Relaxed point defects in KInGe4Se9S (C2)

Each is one defect in a periodic cell, named by the atoms that it adds and removes. Nearby atoms may have rearranged, and its site needn't be the most stable one. Unless it was free, the lattice is the bulk crystal's, which may come from another functional.

One S vacancy (Ge12In3K3S2Se27, charge -2), relaxed in r2SCAN+rVV10:
47
Lattice="5.9892 -7.9974 -0.0591 5.9892 7.9974 -0.0591 5.8086 0 17.6419" pbc="T T T"
K 6.218 -0.02 -0.038
Ge 7.501 -6.183 0.484
Se 3.913 2.429 0.9
Se 9.576 0.384 1.171
Ge 11.416 -1.032 1.586
Se 6.906 -2.91 2.244
Se 1.358 0.105 2.422
In 9.25 -4.026 2.731
Se 4.907 -0.099 3.319
Se 11.098 -2.409 3.492
Ge 6.598 -1.553 4.124
Se 8.579 -0.393 4.828
Se 8.593 -5.282 4.987
Ge 4.36 1.223 5.239
K 12.138 0.253 5.408
S 6.09 2.51 5.799
Se 5.933 -2.989 5.908
Ge 7.696 1.105 6.421
Se 9.557 2.502 6.675
Se 3.479 -0.111 6.998
Ge 5.355 -1.449 7.595
Se 6.782 5.307 8.08
Se 7.086 -0.059 8.418
In 8.873 3.917 8.744
Se 10.716 0.019 9.117
Se 10.948 5.299 9.464
Ge 12.41 -1.41 9.942
Se 14.324 -0.111 10.508
Se 8.26 2.555 10.873
Ge 10.126 1.172 11.132
Se 11.762 -2.937 11.616
S 11.746 2.548 11.784
K 5.722 0.261 12.029
Ge 13.478 1.233 12.274
Se 9.238 -5.261 12.529
Se 9.257 -0.235 12.81
Ge 11.206 -1.475 13.412
Se 6.592 -2.419 13.982
Se 13.022 -0.152 14.164
In 8.521 -3.941 14.734
Se 16.433 0.238 15.007
Se 10.843 -2.798 15.287
Ge 6.264 -1.034 15.888
Se 8.158 0.273 16.385
Se 13.946 2.62 16.675
Ge 10.31 -6.125 17.046
Se 11.635 5.428 17.53

One S vacancy (Ge12In3K3S2Se27, charge -1, atomic moments summing to 0.7 μB), loosely relaxed in r2SCAN+rVV10:
47
Lattice="5.9892 -7.9974 -0.0591 5.9892 7.9974 -0.0591 5.8086 0 17.6419" pbc="T T T"
K 6.196 0.5 -0.027
Ge 1.389 1.25 0.51
Se 3.35 2.65 0.661
Se 9.639 0.129 1.109
Ge 11.391 -1.373 1.615
Se 6.736 -2.627 2.126
Se 1.318 -0.222 2.502
In 8.866 -4.021 2.738
Se 4.714 0.131 3.274
Se 10.959 -2.708 3.489
Ge 6.42 -1.33 4.027
Se 8.381 -0.103 4.588
Se 8.334 -5.3 4.979
Ge 4.219 1.345 5.269
K 12.053 -0.068 5.558
Se 5.771 -2.829 5.736
S 5.933 2.654 5.856
Ge 7.589 1.248 6.353
Se 9.493 2.565 6.634
Se 3.4 0.006 7.053
Ge 5.306 -1.345 7.51
Se 6.755 5.334 8.149
Se 7.118 -0.041 8.297
In 8.871 3.949 8.745
Se 10.674 0.02 9.207
Se 10.988 5.333 9.347
Ge 12.445 -1.337 9.99
Se 14.378 -0.032 10.475
Se 8.295 2.612 10.899
Ge 10.193 1.286 11.172
Se 11.872 -2.799 11.747
S 11.876 2.659 11.683
K 5.823 -0.044 11.928
Ge 13.59 1.341 12.242
Se 9.47 -5.296 12.53
Se 9.419 0.018 13.009
Ge 11.345 -1.295 13.494
Se 6.693 -2.732 14.019
Se 13.16 0.055 14.197
In 8.857 -3.97 14.721
Se 16.641 0.077 15.041
Se 10.998 -2.605 15.372
Ge 6.347 -1.385 15.907
Se 8.284 -0.182 16.515
Se 14.458 2.813 16.872
Ge 10.557 -6.469 17.122
Se 11.63 5.105 17.543

One Se vacancy (Ge12In3K3S3Se26, charge +2), loosely relaxed in r2SCAN+rVV10:
47
Lattice="5.9892 -7.9974 -0.0591 5.9892 7.9974 -0.0591 5.8086 0 17.6419" pbc="T T T"
S 6.131 -5.233 -0.008
K 6.234 0.268 0.109
Se 6.648 5.373 0.294
Se 3.804 2.957 0.708
Se 9.878 0.242 1.396
Ge 11.141 -1.648 1.631
Se 6.761 -2.546 2.011
In 8.714 -3.965 2.882
Se 4.436 0 3.238
Se 11.011 -2.79 3.578
Ge 6.27 -1.32 3.956
Se 8.18 0.006 4.379
Se 8.14 -5.467 4.862
Ge 4.095 1.258 5.243
Se 5.697 -2.865 5.621
S 5.76 2.638 5.778
Ge 7.491 1.301 6.24
K 11.894 0.14 6.259
Se 9.368 2.644 6.504
Se 3.393 -0.013 7.102
Ge 5.295 -1.408 7.44
Se 7.184 -0.138 8.096
Se 12.573 -2.763 8.159
In 8.813 3.979 8.676
Se 10.992 5.273 9.266
Se 10.541 -0.072 9.354
Ge 12.321 -1.464 10.078
Se 14.305 -0.24 10.557
Se 8.302 2.711 10.888
Ge 10.178 1.381 11.202
K 6.012 0.016 11.377
S 11.954 2.659 11.649
Se 11.735 -2.863 11.893
Ge 13.548 1.217 12.248
Se 9.512 -5.511 12.563
Se 9.355 0.138 13.044
Ge 11.214 -1.256 13.524
Se 12.634 5.164 14.096
Se 13.035 0.065 14.273
In 8.906 -4.059 14.582
Se 16.722 -0.075 15.154
Se 10.764 -2.49 15.472
Ge 6.596 -1.366 15.933
Se 8.62 -0.083 16.441
Se 14.389 2.626 16.781
Ge 16.284 1.331 16.979
Ge 7.876 1.817 17.473

One Se vacancy (Ge12In3K3S3Se26, charge -2), loosely relaxed in r2SCAN+rVV10:
47
Lattice="5.9892 -7.9974 -0.0591 5.9892 7.9974 -0.0591 5.8086 0 17.6419" pbc="T T T"
Ge 1.77 1.256 0.435
Se 3.621 2.691 0.794
Ge 11.163 -1.509 1.271
Se 9.351 0.376 1.444
Se 1.202 -0.155 2.224
Se 6.816 -2.88 2.292
In 9.141 -4.007 2.927
Se 4.755 -0.152 3.348
Se 11.055 -2.475 3.542
K 11.168 2.199 3.518
Ge 6.51 -1.516 4.155
Se 8.475 -0.375 4.838
Se 8.378 -5.447 4.973
Ge 4.212 1.14 5.288
S 5.936 2.471 5.774
Se 5.915 -2.954 5.937
Ge 7.571 1.105 6.445
Se 9.452 2.473 6.659
Se 3.364 -0.239 7.004
Ge 5.294 -1.446 7.665
Se 6.805 5.237 8.016
Se 7.006 -0.018 8.455
In 8.889 3.914 8.754
Se 10.819 0.041 9.046
Se 10.991 5.218 9.484
Ge 12.498 -1.422 9.837
Se 14.432 -0.221 10.504
Se 8.34 2.487 10.857
Ge 10.232 1.138 11.075
Se 11.843 -2.918 11.556
S 11.861 2.5 11.779
Ge 13.6 1.167 12.219
Se 9.456 -5.441 12.535
Se 9.33 -0.32 12.706
Ge 11.292 -1.479 13.352
Se 6.733 -2.443 13.908
Se 13.082 -0.15 14.142
K 6.637 2.148 14.134
In 8.658 -3.957 14.53
Se 10.985 -2.849 15.202
Se 16.514 -0.173 15.385
Se 8.381 0.155 16.173
Ge 12.507 6.347 16.201
Se 14.18 2.807 16.703
Ge 15.993 1.332 17.109
S 11.826 -5.34 17.546
K 11.85 0.201 17.579

One Se vacancy (Ge12In3K3S3Se26, charge +1, atomic moments summing to 0.6 μB), loosely relaxed in r2SCAN+rVV10:
47
Lattice="5.9892 -7.9974 -0.0591 5.9892 7.9974 -0.0591 5.8086 0 17.6419" pbc="T T T"
S 6.183 -5.283 -0.03
Se 6.979 5.799 0.507
Se 3.792 2.98 0.801
K 6.55 0.727 0.874
Ge 10.712 -2.04 1.124
Se 9.95 0.241 1.447
Se 6.641 -2.645 2.092
In 8.65 -4.004 3.015
Se 4.275 -0.144 3.337
Se 10.904 -2.785 3.369
Ge 6.153 -1.427 4.024
Se 8.024 -0.013 4.412
Se 7.949 -5.622 4.87
Ge 3.95 1.197 5.292
Se 5.714 -2.895 5.79
K 11.587 -0.26 5.77
S 5.613 2.608 5.768
Ge 7.362 1.307 6.273
Se 9.276 2.615 6.465
Se 3.26 -0.094 7.136
Ge 5.206 -1.396 7.545
Se 12.609 -2.75 8.103
Se 7.053 -0.056 8.187
In 8.801 3.942 8.664
Se 10.69 0.042 9.195
Se 10.939 5.256 9.354
Ge 12.41 -1.384 9.983
Se 14.379 -0.153 10.513
Se 8.308 2.644 10.853
Ge 10.237 1.376 11.115
K 5.998 -0.093 11.647
S 11.962 2.698 11.621
Se 11.866 -2.799 11.795
Ge 13.606 1.3 12.206
Se 9.559 -5.401 12.464
Se 9.436 0.041 12.889
Ge 11.345 -1.245 13.479
Se 6.768 -2.762 14.188
Se 13.097 0.158 14.229
In 9.019 -4.023 14.567
Se 16.793 -0.121 15.225
Se 10.919 -2.483 15.417
Ge 6.738 -1.332 16.018
Se 8.764 0.059 16.231
Se 14.473 2.697 16.742
Ge 16.28 1.288 17.041
Ge 7.942 1.808 17.431

One Se vacancy (Ge12In3K3S3Se26, charge -1, atomic moments summing to 0.7 μB), loosely relaxed in r2SCAN+rVV10:
47
Lattice="5.9892 -7.9974 -0.0591 5.9892 7.9974 -0.0591 5.8086 0 17.6419" pbc="T T T"
Ge 1.775 1.335 0.467
Se 3.665 2.714 0.594
Se 9.5 0.085 1.313
Ge 5.54 6.627 1.332
Se 6.93 -2.834 2.25
Se 1.275 0.071 2.391
In 9.238 -4.014 2.771
Se 4.813 -0.168 3.293
Se 5.371 5.297 3.322
K 11.026 2.423 3.415
Ge 6.589 -1.488 4.134
Se 8.563 -0.339 4.765
Se 8.501 -5.386 4.852
Ge 4.286 1.143 5.237
S 6.029 2.453 5.714
Se 5.986 -2.949 5.893
Ge 7.663 1.104 6.423
Se 9.537 2.469 6.666
Se 3.375 -0.214 6.943
Ge 5.309 -1.423 7.596
Se 6.809 5.255 8.084
Se 7.041 -0.028 8.397
In 8.898 3.906 8.752
Se 10.783 0.007 9.108
Se 10.986 5.257 9.425
Ge 12.473 -1.431 9.918
Se 14.42 -0.251 10.592
Se 8.285 2.48 10.852
Ge 10.152 1.112 11.103
Se 11.757 -2.951 11.607
S 11.787 2.457 11.822
Ge 13.526 1.134 12.279
Se 9.339 -5.425 12.671
Se 9.233 -0.302 12.781
Ge 11.2 -1.481 13.375
K 6.714 2.312 14.108
Se 12.462 5.335 14.097
Se 13.003 -0.189 14.206
In 8.56 -4.007 14.701
Se 16.477 -0.022 15.22
Se 10.868 -2.829 15.253
Ge 12.217 6.48 16.229
Se 8.217 -0.01 16.297
Se 14.132 2.75 16.901
Ge 15.991 1.333 17.083
S 11.791 -5.325 17.578
K 11.81 0.04 17.567

One Ge vacancy (Ge11In3K3S3Se27, charge -4), loosely relaxed in r2SCAN+rVV10:
47
Lattice="5.9892 -7.9974 -0.0591 5.9892 7.9974 -0.0591 5.8086 0 17.6419" pbc="T T T"
K 5.875 0.194 0.196
Se 6.319 5.99 0.223
S 5.989 -5.697 0.477
Ge 2.047 1.28 0.502
Se 3.698 2.949 0.694
Se 9.051 -0.284 0.936
Se 2.4 -0.521 2.022
Se 6.849 -2.697 2.462
In 9.06 -3.894 2.925
K 11.413 0.662 3.167
Se 4.59 -0.148 3.307
Se 10.888 -2.457 3.962
Ge 6.82 -1.242 4.413
Se 8.197 -5.546 4.817
Se 9.235 -0.92 5.112
Ge 4.115 1.155 5.245
S 5.871 2.398 5.812
Se 6.101 -2.905 6.141
Ge 7.568 0.885 6.378
Se 9.342 2.507 6.749
Se 3.275 -0.265 6.978
Ge 5.247 -1.405 7.702
Se 12.578 -2.694 8.064
Se 6.774 0.141 8.631
In 8.707 3.929 8.744
Se 10.677 0.168 9.101
Se 10.693 5.371 9.591
Ge 12.381 -1.277 9.885
Se 14.283 0.096 10.44
Se 8.2 2.602 10.992
Ge 10.102 1.275 11.12
Se 11.961 -2.756 11.693
K 5.676 0.017 11.79
S 11.702 2.674 11.829
Ge 13.481 1.4 12.242
Se 9.325 -5.176 12.511
Se 9.345 -0.238 12.776
Ge 11.339 -1.332 13.466
Se 6.772 -2.467 14.033
Se 13.062 0.114 14.215
In 8.821 -3.884 14.774
Se 16.708 0.327 15
Se 11.065 -2.654 15.351
Ge 6.53 -1.048 15.931
Se 8.373 0.538 15.95
Se 14.362 2.831 16.868
Ge 15.994 1.105 17.183

One Ge vacancy (Ge11In3K3S3Se27, charge -3, atomic moments summing to 0.6 μB), loosely relaxed in r2SCAN+rVV10:
47
Lattice="5.9892 -7.9974 -0.0591 5.9892 7.9974 -0.0591 5.8086 0 17.6419" pbc="T T T"
K 5.926 0.169 0.14
Se 6.497 6.157 0.336
S 6.019 -5.683 0.511
Ge 2.08 1.339 0.467
Se 3.759 2.96 0.723
Se 9.121 -0.308 0.956
Se 2.426 -0.571 1.857
Se 6.809 -2.72 2.418
In 9.034 -3.907 2.92
K 11.429 0.672 3.195
Se 4.813 -0.071 3.397
Se 10.811 -2.44 4.017
Ge 6.794 -1.338 4.373
Se 8.146 -5.607 4.735
Se 9.13 -0.889 5.025
Ge 4.088 1.179 5.283
S 5.752 2.49 5.936
Se 5.965 -2.889 6.052
Ge 7.421 0.931 6.341
Se 9.258 2.454 6.686
Se 3.213 -0.262 6.969
Ge 5.179 -1.404 7.689
Se 12.561 -2.693 8.092
Se 6.78 0.078 8.581
In 8.668 3.874 8.712
Se 10.655 0.127 9.13
Se 10.678 5.308 9.536
Ge 12.386 -1.282 9.918
Se 14.28 0.117 10.432
Se 8.179 2.549 10.958
Ge 10.099 1.256 11.134
Se 11.995 -2.77 11.723
K 5.675 -0.053 11.781
S 11.695 2.668 11.827
Ge 13.481 1.405 12.249
Se 9.339 -5.185 12.527
Se 9.35 -0.247 12.806
Ge 11.367 -1.316 13.467
Se 6.78 -2.495 14.127
Se 13.082 0.133 14.231
In 8.87 -3.916 14.794
Se 16.722 0.3 15.043
Se 11.078 -2.632 15.358
Ge 6.625 -0.968 15.92
Se 8.419 0.635 15.903
Se 14.402 2.834 16.915
Ge 16.024 1.111 17.216

One In vacancy (Ge12In2K3S3Se27, charge -3), loosely relaxed in r2SCAN+rVV10:
47
Lattice="5.9892 -7.9974 -0.0591 5.9892 7.9974 -0.0591 5.8086 0 17.6419" pbc="T T T"
K 5.795 0.005 0.31
Ge 1.846 1.43 0.434
Se 3.689 2.688 0.557
Se 9.478 -0.075 0.995
Ge 11.41 -1.363 1.707
Se 6.928 -2.615 2.185
Se 1.239 0.101 2.31
Se 4.711 0.007 3.522
Se 11.054 -2.539 3.573
Ge 6.523 -1.435 4.041
Se 8.434 -0.129 4.778
Se 8.293 -5.299 4.914
Ge 4.099 1.428 5.332
K 12.159 0.078 5.419
Se 5.977 -2.845 5.929
S 5.896 2.675 5.929
Ge 7.56 1.297 6.414
Se 9.482 2.632 6.695
Se 3.442 0.019 7.179
Ge 5.325 -1.344 7.59
Se 6.7 5.32 8.129
Se 7.076 0.048 8.42
In 8.889 4.043 8.749
Se 10.67 0.077 9.153
Se 10.983 5.365 9.489
Ge 12.399 -1.332 9.934
Se 14.347 -0.093 10.515
Se 8.305 2.698 10.936
Ge 10.162 1.311 11.128
Se 11.794 -2.794 11.682
S 11.864 2.643 11.679
K 5.899 0.006 11.751
Ge 13.546 1.295 12.246
Se 9.43 -5.331 12.484
Se 9.356 -0.004 12.919
Ge 11.274 -1.313 13.445
Se 6.694 -2.684 13.941
Se 13.045 0.052 14.211
In 8.821 -3.967 14.652
Se 16.615 0.017 14.94
Se 10.993 -2.675 15.294
Ge 6.359 -1.399 15.903
Se 8.268 -0.094 16.318
Se 14.232 2.625 16.654
Ge 16.152 1.297 16.943
S 11.839 -5.319 17.433
Se 11.701 5.156 17.561

One In vacancy (Ge12In2K3S3Se27, charge -2, atomic moments summing to 0.6 μB), loosely relaxed in r2SCAN+rVV10:
47
Lattice="5.9892 -7.9974 -0.0591 5.9892 7.9974 -0.0591 5.8086 0 17.6419" pbc="T T T"
S 6.098 -5.342 -0.001
K 5.911 -0.02 0.196
Ge 1.767 1.212 0.62
Se 9.311 0.05 0.894
Se 3.676 2.335 0.955
Ge 11.097 -1.432 1.507
Se 7.596 -2.706 2.434
Se 0.987 -0.214 2.417
Se 10.4 -2.68 3.304
Se 4.959 -0.321 3.424
Ge 6.85 -1.487 4.231
Se 8.312 -5.682 4.658
Se 8.609 0.007 4.874
Ge 4.19 1.169 5.175
K 12.042 0.012 5.535
S 5.832 2.635 5.719
Se 6.443 -2.907 6.118
Ge 7.567 1.441 6.422
Se 9.437 2.847 6.658
Se 3.509 -0.228 6.987
Ge 5.487 -1.349 7.608
Se 12.694 -2.618 8.086
Se 7.03 0.268 8.449
In 8.923 4.162 8.806
Se 10.547 0.086 9.194
Se 11.071 5.429 9.521
Ge 12.357 -1.243 9.926
Se 14.309 0.038 10.385
Se 8.304 2.786 10.956
Ge 10.141 1.371 11.164
Se 11.783 -2.717 11.677
S 11.861 2.692 11.676
K 5.903 0.144 11.758
Ge 13.558 1.349 12.202
Se 9.425 -5.253 12.451
Se 9.373 0.123 13.027
Ge 11.29 -1.228 13.439
Se 6.621 -2.605 13.902
Se 13.142 0.057 14.155
In 8.782 -3.865 14.584
Se 16.667 0.248 14.906
Se 10.97 -2.611 15.272
Ge 12.21 6.624 15.814
Se 8.207 -0.287 16.513
Se 14.273 2.827 16.684
Ge 16.149 1.441 16.935
Se 11.261 5.105 17.343

One interstitial S atom (Ge12In3K3S4Se27, charge -2), loosely relaxed in r2SCAN+rVV10:
49
Lattice="5.9892 -7.9974 -0.0591 5.9892 7.9974 -0.0591 5.8086 0 17.6419" pbc="T T T"
Se 6.858 5.02 0.201
K 5.919 0.645 0.313
Ge 1.649 1.406 0.512
Se 3.466 2.905 0.625
Ge 11.405 -1.359 1.404
Se 9.073 0.521 1.582
S 7.893 2.266 2.192
Se 6.918 -2.787 2.345
Se 1.22 0.179 2.452
In 9.26 -3.941 2.892
K 10.8 2.642 3.382
Se 4.688 -0.208 3.485
Se 5.324 5.405 3.569
Ge 6.548 -1.479 4.228
Se 8.55 -0.437 4.941
Se 8.486 -5.308 4.99
Ge 4.265 1.227 5.346
S 6.059 2.482 5.785
Se 5.904 -2.918 6.009
Ge 7.668 1.111 6.479
Se 9.549 2.474 6.722
Se 3.435 -0.056 7.152
Ge 5.316 -1.378 7.711
Se 6.812 5.248 8.05
Se 7.093 -0.022 8.501
In 8.912 3.94 8.762
Se 10.845 0.047 9.093
Se 10.988 5.295 9.54
Ge 12.508 -1.429 9.882
Se 14.454 -0.217 10.55
Se 8.393 2.559 10.913
Ge 10.279 1.201 11.095
Se 11.918 -2.921 11.613
S 11.922 2.596 11.68
Ge 13.635 1.267 12.19
Se 9.519 -5.325 12.297
K 6.015 0.27 12.392
Se 9.458 -0.213 12.793
Ge 11.432 -1.417 13.37
Se 6.898 -2.6 13.995
Se 13.092 0.055 14.173
In 9.032 -3.999 14.507
Se 11.122 -2.7 15.283
Se 16.473 -0.472 15.436
Ge 6.595 -1.539 16.091
Se 14.195 2.405 16.239
Se 8.256 0.204 16.252
Ge 15.97 1.16 17.15
S 11.647 -5.348 17.515

One interstitial S atom (Ge12In3K3S4Se27, charge -1, atomic moments summing to 0.6 μB), loosely relaxed in r2SCAN+rVV10:
49
Lattice="5.9892 -7.9974 -0.0591 5.9892 7.9974 -0.0591 5.8086 0 17.6419" pbc="T T T"
S 5.83 -5.343 -0.015
K 5.849 0.452 0.157
Se 6.564 5.068 0.17
Ge 1.656 1.414 0.568
Se 3.505 2.862 0.644
Se 9.103 0.161 1.212
Ge 11.479 -1.299 1.591
S 8.009 1.852 2.082
Se 6.951 -2.78 2.354
Se 1.197 0.246 2.568
In 9.243 -3.972 2.897
K 10.767 2.686 3.387
Se 4.78 -0.203 3.455
Se 5.283 5.422 3.636
Ge 6.615 -1.473 4.259
Se 8.538 -5.359 4.972
Se 8.626 -0.444 4.985
Ge 4.32 1.173 5.35
S 6.09 2.46 5.798
Se 5.972 -2.944 6.008
Ge 7.719 1.115 6.512
Se 9.585 2.488 6.767
Se 3.419 -0.134 7.099
Ge 5.325 -1.401 7.69
Se 6.81 5.286 8.131
Se 7.072 -0.025 8.503
In 8.885 3.931 8.82
Se 10.762 0.022 9.163
Se 10.987 5.289 9.528
Ge 12.477 -1.385 9.953
Se 14.425 -0.117 10.515
Se 8.34 2.544 10.953
Ge 10.253 1.228 11.144
Se 12.001 -2.867 11.734
S 11.894 2.648 11.678
K 5.836 0.03 11.919
Ge 13.617 1.333 12.191
Se 9.523 -5.283 12.295
Se 9.465 -0.132 12.908
Ge 11.451 -1.325 13.432
Se 6.878 -2.573 14.001
Se 13.121 0.158 14.211
In 9.064 -3.931 14.459
Se 11.114 -2.616 15.337
Se 16.49 -0.362 15.271
Ge 6.533 -1.469 16.037
Se 8.269 0.137 16.386
Se 14.225 2.641 16.356
Ge 15.99 1.243 16.969

One interstitial Se atom (Ge12In3K3S3Se28, charge -2), loosely relaxed in r2SCAN+rVV10:
49
Lattice="5.9892 -7.9974 -0.0591 5.9892 7.9974 -0.0591 5.8086 0 17.6419" pbc="T T T"
S 5.817 -5.181 0.036
K 5.612 -0.039 0.067
Ge 1.625 1.559 0.554
Se 3.572 2.807 0.826
Se 9.429 -0.193 0.998
Se 3.737 -2.455 1.433
Ge 11.469 -1.262 1.638
Se 7.121 -2.69 2.127
Se 7.015 -7.642 2.468
Se 4.176 -0.727 2.938
In 9.12 -3.934 3.09
Se 5.384 5.339 3.568
Ge 6.248 -1.413 3.912
Se 8.086 0.103 4.356
Se 8.479 -5.37 5.098
Ge 4.436 1.163 5.183
Se 5.895 -2.905 5.753
K 12.248 -0.08 5.8
S 5.908 2.75 6.175
Ge 7.558 1.32 6.321
Se 9.599 2.449 6.617
Se 3.488 0.014 7.218
Ge 5.327 -1.408 7.482
Se 7.269 -0.203 8.171
Se 6.733 5.221 8.194
In 8.956 3.932 8.63
Se 10.778 -0.018 9.219
Se 11.06 5.254 9.35
Ge 12.517 -1.412 10.019
Se 14.403 -0.064 10.603
Se 8.307 2.614 10.811
Ge 10.184 1.286 11.124
K 5.912 0.024 11.438
S 11.847 2.646 11.717
Se 11.931 -2.841 11.811
Ge 13.535 1.315 12.318
Se 9.387 -5.266 12.605
Se 9.336 -0.087 12.842
Ge 11.247 -1.347 13.495
Se 6.727 -2.519 14.005
Se 12.959 0.094 14.276
In 8.779 -3.933 14.774
Se 16.574 0.155 14.991
Se 10.85 -2.524 15.461
Ge 6.391 -1.166 15.887
Se 8.2 0.31 16.323
Se 14.12 2.612 16.754
Ge 16.059 1.335 17.025
Se 11.952 5.318 17.567

One interstitial Se atom (Ge12In3K3S3Se28, charge -1, atomic moments summing to 0.6 μB), loosely relaxed in r2SCAN+rVV10:
49
Lattice="5.9892 -7.9974 -0.0591 5.9892 7.9974 -0.0591 5.8086 0 17.6419" pbc="T T T"
S 5.892 -5.207 0.031
Ge 1.648 1.486 0.596
Se 3.59 2.735 0.892
Se 9.42 -0.148 0.978
Se 3.659 -2.343 1.603
Ge 11.422 -1.269 1.643
Se 7.154 -2.656 2.086
Se 6.976 -7.673 2.514
Se 4.289 -0.538 2.864
In 9.097 -3.976 3.099
Se 5.303 5.369 3.599
Ge 6.34 -1.367 3.863
Se 8.076 0.207 4.293
Se 8.402 -5.341 5.148
Ge 4.322 1.172 5.259
Se 5.779 -2.856 5.615
K 12.127 -0.019 5.859
S 5.834 2.719 6.159
Ge 7.527 1.334 6.313
Se 9.544 2.487 6.62
Se 3.457 -0.007 7.252
Ge 5.315 -1.429 7.448
Se 7.289 -0.26 8.094
Se 6.751 5.254 8.196
In 8.938 3.926 8.687
Se 10.73 -0.017 9.241
Se 11.115 5.194 9.286
Ge 12.48 -1.405 10.023
Se 14.375 -0.067 10.563
Se 8.303 2.595 10.854
Ge 10.183 1.269 11.172
K 5.915 -0.004 11.394
Se 11.902 -2.859 11.788
S 11.842 2.635 11.759
Ge 13.545 1.302 12.304
Se 9.403 -5.296 12.583
Se 9.352 -0.089 12.918
Ge 11.28 -1.354 13.487
Se 6.733 -2.525 14.03
Se 13.05 0.021 14.249
In 8.792 -3.945 14.732
Se 16.637 0.201 14.975
Se 10.939 -2.635 15.397
Ge 6.382 -1.187 15.915
Se 8.255 0.189 16.42
Se 14.178 2.665 16.775
Ge 16.098 1.352 17.009
K 11.664 0.016 17.548
Se 11.862 5.288 17.574

One interstitial K atom (Ge12In3K4S3Se27, charge +1), relaxed in r2SCAN+rVV10:
49
Lattice="5.9892 -7.9974 -0.0591 5.9892 7.9974 -0.0591 5.8086 0 17.6419" pbc="T T T"
Se 5.856 5.165 0.001
Ge 1.731 1.24 0.593
Se 3.603 2.601 0.799
Se 9.476 0.104 1.135
K 3.143 -2.818 1.657
Ge 11.323 -1.288 1.659
Se 6.845 -2.584 2.108
Se 1.168 0.014 2.571
In 8.913 -4.011 2.833
Se 4.808 0.123 3.225
Se 11.007 -2.621 3.534
Ge 6.516 -1.301 4.038
Se 8.446 -0.046 4.599
Se 8.322 -5.348 4.97
Ge 4.219 1.302 5.247
Se 5.851 -2.834 5.694
S 5.898 2.657 5.808
K 11.882 0.084 6.014
Ge 7.595 1.314 6.339
Se 9.466 2.672 6.604
Se 3.407 -0.09 6.973
Ge 5.35 -1.366 7.482
Se 7.14 -0.023 8.248
Se 6.694 5.311 8.155
In 8.864 4.013 8.757
Se 10.566 -0.029 9.278
Se 11.037 5.324 9.32
Ge 12.378 -1.371 9.996
Se 14.329 -0.076 10.417
Se 8.302 2.673 10.913
Ge 10.178 1.332 11.197
K 5.943 0.027 11.629
S 11.898 2.674 11.665
Se 11.818 -2.832 11.76
Ge 13.572 1.3 12.179
Se 9.484 -5.365 12.487
Se 9.41 0.089 13.064
Ge 11.31 -1.278 13.449
Se 12.617 5.277 13.995
Se 13.177 0.004 14.139
In 8.867 -3.939 14.55
Se 16.664 0.074 15.021
Se 10.943 -2.593 15.345
Ge 6.356 -1.39 15.942
Se 8.366 -0.277 16.613
Se 14.339 2.769 16.734
Ge 16.179 1.346 16.97
K 11.983 0.285 17.382
S 11.918 -5.351 17.557

One interstitial Ge atom (Ge13In3K3S3Se27, charge +2), loosely relaxed in r2SCAN+rVV10:
49
Lattice="5.9892 -7.9974 -0.0591 5.9892 7.9974 -0.0591 5.8086 0 17.6419" pbc="T T T"
S 6.097 -5.422 -0.028
Se 6.182 5.054 0.276
Ge 1.827 1.244 0.624
Se 3.709 2.62 0.795
Se 9.569 -0.047 1.289
Ge 11.509 -1.349 1.808
Se 7.038 -2.702 2.323
Se 1.223 0.141 2.662
In 9.193 -4.1 2.929
K 10.904 2.665 3.094
Se 4.686 -0.345 3.356
Se 11.057 -2.518 3.784
Ge 6.635 -1.398 4.212
Se 8.457 0.019 4.843
Se 8.257 -5.522 4.924
Ge 4.036 0.995 5.19
Ge 7.933 5.469 5.848
S 5.557 2.48 5.854
Se 6.196 -2.897 6.007
Ge 7.398 1.394 6.434
Se 9.141 3.092 6.562
Se 3.308 -0.455 7.034
Ge 5.453 -1.432 7.693
Se 6.726 5.21 8.105
Se 6.898 0.266 8.49
Se 10.506 0.233 9.068
In 8.924 4.039 9.094
Se 11.146 5.257 9.543
Ge 12.324 -1.091 9.74
Se 14.266 0.184 10.134
Se 8.219 2.574 11.057
Ge 10.138 1.24 11.214
Se 11.779 -2.771 11.305
S 11.775 2.637 11.813
K 5.708 -0.108 12.084
Ge 13.55 1.321 12.101
Se 9.481 -5.397 12.454
Se 9.414 -0.185 12.955
Ge 11.392 -1.463 13.245
Se 13.286 -0.199 13.905
Se 12.77 5.195 14.149
In 8.982 -4.102 14.656
Se 11.233 -2.874 15.09
Se 16.603 -0.261 15.247
Ge 6.477 -1.531 16.131
Se 8.396 -0.191 16.56
Se 14.348 2.54 16.737
Ge 16.203 1.189 17.073
K 11.984 -0.121 17.245

One interstitial Ge atom (Ge13In3K3S3Se27, charge +1, atomic moments summing to 0.6 μB), loosely relaxed in r2SCAN+rVV10:
49
Lattice="5.9892 -7.9974 -0.0591 5.9892 7.9974 -0.0591 5.8086 0 17.6419" pbc="T T T"
S 6.073 -5.453 -0.008
Se 6.074 5.039 0.125
Ge 1.798 1.189 0.599
Se 3.692 2.535 0.781
Se 9.569 -0.095 1.242
Ge 11.48 -1.443 1.765
Se 7.008 -2.78 2.33
Se 1.218 0.028 2.605
In 9.162 -4.164 2.912
K 10.885 2.577 3.232
Se 4.686 -0.446 3.473
Se 11.128 -2.698 3.693
Ge 6.714 -1.438 4.241
Se 8.496 0.016 4.768
Se 8.29 -5.623 4.893
Ge 4.159 1.015 5.267
S 5.709 2.457 5.845
Ge 7.954 5.804 5.84
Se 6.362 -2.92 6.063
Se 9.12 3.544 6.305
Ge 7.596 1.404 6.527
Se 3.442 -0.371 7.143
Ge 5.536 -1.494 7.742
Se 6.7 5.295 8.085
Se 6.928 0.157 8.571
In 8.928 4.055 8.907
Se 10.538 0.264 9.067
Se 11.118 5.196 9.574
Ge 12.314 -1.109 9.767
Se 14.267 0.126 10.246
Se 8.222 2.651 10.947
Ge 10.117 1.303 11.175
Se 11.701 -2.738 11.37
S 11.787 2.637 11.827
K 5.798 -0.109 11.902
Ge 13.53 1.295 12.173
Se 9.47 -5.437 12.546
Se 9.354 -0.086 12.935
Ge 11.291 -1.419 13.291
Se 13.179 -0.177 14.004
Se 12.723 5.194 14.058
In 8.904 -4.099 14.696
Se 11.102 -2.799 15.162
Se 16.618 -0.166 15.162
Ge 6.431 -1.523 16.031
Se 8.362 -0.223 16.512
Se 14.301 2.555 16.795
Ge 16.165 1.191 17.05
K 11.893 -0.137 17.472
